Relaxed surfaces of Na2PdCl6 (P-31m)

Miller indices refer to the conventional cell with roughly a = 6.8 Å, c = 6.0 Å. A slab's termination, or an adsorbate's site, needn't be the most stable one. Unless it was free, the lattice is the bulk crystal's, which may come from another functional.

A (0001) slab (18 Cl, 6 Na and 3 Pd atoms), relaxed in r2SCAN+rVV10:
27
Lattice="6.7353 0 0 -3.3677 5.833 0 0 0 29.7356" pbc="T T F"
Cl 4.833 0 7.596
Cl 0.951 1.648 7.596
Cl -2.416 4.185 7.596
Pd 0 0 8.949
Na 3.368 1.944 8.942
Na 0 3.889 8.942
Cl 1.91 0 10.297
Cl -0.955 1.654 10.297
Cl 2.413 4.179 10.297
Cl 4.827 0 13.519
Cl 0.954 1.653 13.519
Cl -2.413 4.18 13.519
Pd 0 0 14.868
Na 3.368 1.944 14.868
Na 0 3.889 14.868
Cl 1.909 0 16.216
Cl -0.954 1.653 16.216
Cl 2.413 4.18 16.216
Cl 4.826 0 19.438
Cl 0.955 1.654 19.438
Cl -2.413 4.179 19.438
Pd 0 0 20.786
Na 3.368 1.944 20.793
Na 0 3.889 20.793
Cl 1.902 0 22.14
Cl -0.951 1.648 22.14
Cl 2.416 4.185 22.14

A (10-12) slab (24 Cl, 8 Na and 4 Pd atoms), relaxed in r2SCAN+rVV10:
36
Lattice="6.7353 0 0 0 13.1602 0 0 0 26.8615" pbc="T T F"
Cl 4.425 11.769 7.728
Cl 1.514 10.291 8.275
Na 0.022 12.488 8.937
Cl 4.314 8.73 9.001
Pd 3.388 10.81 9.572
Cl 0.968 6.385 10.074
Cl 2.452 12.87 10.097
Na 0.023 9.01 10.244
Cl 4.832 4.956 10.835
Cl 5.265 11.293 10.878
Na 3.37 7.317 11.167
Cl 2.353 9.86 11.455
Cl 0.94 3.469 11.627
Pd 0 5.578 12.039
Cl 5.803 7.668 12.464
Cl 4.342 1.322 12.855
Na 3.362 3.889 12.93
Cl 1.902 6.209 13.238
Cl 1.465 13.056 13.624
Na 0.006 2.216 13.931
Cl 5.761 4.783 14.006
Cl 4.3 11.597 14.398
Pd 3.367 0.527 14.822
Cl 2.428 2.636 15.235
Cl 1.014 9.405 15.406
Na 6.733 11.948 15.694
Cl 5.271 1.149 16.026
Cl 4.838 7.972 15.983
Na 3.344 10.255 16.617
Cl 0.916 6.395 16.765
Cl 2.399 12.88 16.787
Pd 6.715 8.455 17.29
Na 3.345 6.777 17.924
Cl 5.789 10.536 17.86
Cl 1.853 8.974 18.587
Cl 5.678 7.496 19.133

A (0001) slab (24 Cl, 8 Na and 4 Pd atoms), relaxed in r2SCAN+rVV10 with the first 12 atoms held:
36
Lattice="6.7353 0 0 -3.3677 5.833 0 0 0 35.8264" pbc="T T F"
Pd 0 0 14.868
Na 3.368 1.944 14.868
Na 0 3.889 14.868
Cl 1.895 0 16.235
Cl -0.947 1.641 16.235
Cl 2.42 4.192 16.235
Cl 4.84 0 19.592
Cl 0.947 1.641 19.592
Cl -2.42 4.192 19.592
Pd 0 0 20.959
Na 3.368 1.944 20.959
Na 0 3.889 20.959
Cl 4.833 0 7.596
Cl 0.951 1.648 7.596
Cl -2.416 4.185 7.596
Pd 0 0 8.949
Na 3.368 1.944 8.942
Na 0 3.889 8.942
Cl 1.91 0 10.297
Cl -0.955 1.654 10.297
Cl 2.413 4.179 10.297
Cl 4.827 0 13.519
Cl 0.954 1.653 13.519
Cl -2.413 4.18 13.519
Cl 1.909 0 22.307
Cl -0.954 1.653 22.307
Cl 2.413 4.18 22.307
Cl 4.826 0 25.529
Cl 0.955 1.654 25.529
Cl -2.413 4.179 25.529
Pd 0 0 26.877
Na 3.368 1.944 26.884
Na 0 3.889 26.884
Cl 1.902 0 28.231
Cl -0.951 1.648 28.231
Cl 2.416 4.185 28.231
